Relaxed structures: Fm-3m Au(100) on Pa-3 MgSe2(100)

5 cells of Au(100) on 1 of MgSe2(100), with [031] along [010]; the film is strained by −0.9% and −0.9% in the plane and +1.4% along its normal. The learned potential PET-MAD placed the film on the substrate, for up to three pairs of terminations. DFT then relaxed up to 6 Å on each side of the interface, with the rest of the substrate held and the rest of the film rigid, and the same atoms of each slab alone.

The interface (Au30Mg12Se24), relaxed in r2SCAN+rVV10:
66
Lattice="6.4411 0 0 0 6.4411 0 0 0 43.2" pbc="T T F"
Se 5.731 0.814 6.548
Se 3.928 4.031 6.543
Mg 3.337 0.027 7.474
Mg 6.322 3.251 7.474
Se 2.534 2.607 7.865
Se 0.686 5.831 7.868
Se 5.732 2.509 9.899
Se 3.929 5.727 9.9
Mg 3.185 3.2 10.491
Mg 0.034 6.424 10.494
Se 2.534 0.686 11.219
Se 0.686 3.907 11.219
Se 5.755 0.686 13.067
Se 3.907 3.907 13.067
Mg 3.22 0 13.753
Mg 0 3.22 13.753
Se 2.534 2.534 14.439
Se 0.686 5.755 14.439
Se 5.755 2.534 16.288
Se 3.907 5.755 16.288
Mg 0 0 16.974
Mg 3.22 3.22 16.974
Se 2.534 0.686 17.66
Se 0.686 3.907 17.66
Se 5.755 0.681 19.508
Se 3.907 3.9 19.493
Mg 0.01 3.217 20.177
Mg 3.208 6.437 20.171
Se 2.554 2.545 20.908
Se 0.663 5.749 20.907
Se 5.74 2.524 22.715
Se 3.909 5.743 22.679
Mg 6.34 0.04 23.475
Mg 3.321 3.266 23.474
Se 2.462 0.741 23.928
Se 0.733 3.88 24.097
Au 4.974 1.343 26.219
Au 3.69 3.788 26.23
Au 6.098 5.285 26.181
Au 1.118 2.517 26.307
Au 2.438 6.302 26.3
Au 0.457 0.645 28.299
Au 3.025 1.933 28.345
Au 5.607 3.237 28.335
Au 1.718 4.52 28.317
Au 4.319 5.794 28.357
Au 2.381 0.006 30.412
Au 4.958 1.302 30.405
Au 1.091 2.593 30.404
Au 3.671 3.867 30.426
Au 6.245 5.174 30.404
Au 0.448 0.655 32.484
Au 3.024 1.944 32.484
Au 5.601 3.232 32.484
Au 1.736 4.52 32.484
Au 4.313 5.808 32.484
Au 2.375 0.003 34.584
Au 4.951 1.291 34.584
Au 1.086 2.579 34.584
Au 3.663 3.867 34.584
Au 6.239 5.155 34.584
Au 0.443 0.647 36.66
Au 3.019 1.936 36.66
Au 5.596 3.224 36.66
Au 1.731 4.512 36.66
Au 4.307 5.8 36.66

The strained slab of Fm-3m Au(100) alone (Au30), relaxed in r2SCAN+rVV10:
30
Lattice="6.4411 0 0 0 6.4411 0 0 0 24" pbc="T T F"
Au 2.38 0.018 6.862
Au 4.957 1.306 6.862
Au 1.092 2.594 6.862
Au 3.668 3.883 6.862
Au 6.245 5.171 6.862
Au 0.448 0.662 8.903
Au 3.024 1.95 8.903
Au 5.601 3.238 8.903
Au 1.736 4.527 8.903
Au 4.312 5.815 8.903
Au 2.38 0.018 10.976
Au 4.956 1.306 10.976
Au 1.092 2.594 10.976
Au 3.668 3.883 10.976
Au 6.245 5.171 10.976
Au 0.448 0.662 13.045
Au 3.024 1.95 13.045
Au 5.6 3.238 13.045
Au 1.736 4.526 13.045
Au 4.312 5.814 13.045
Au 2.374 0.009 15.144
Au 4.951 1.297 15.144
Au 1.086 2.585 15.144
Au 3.662 3.873 15.144
Au 6.239 5.162 15.144
Au 0.442 0.654 17.22
Au 3.019 1.942 17.22
Au 5.595 3.23 17.22
Au 1.73 4.518 17.22
Au 4.307 5.807 17.22
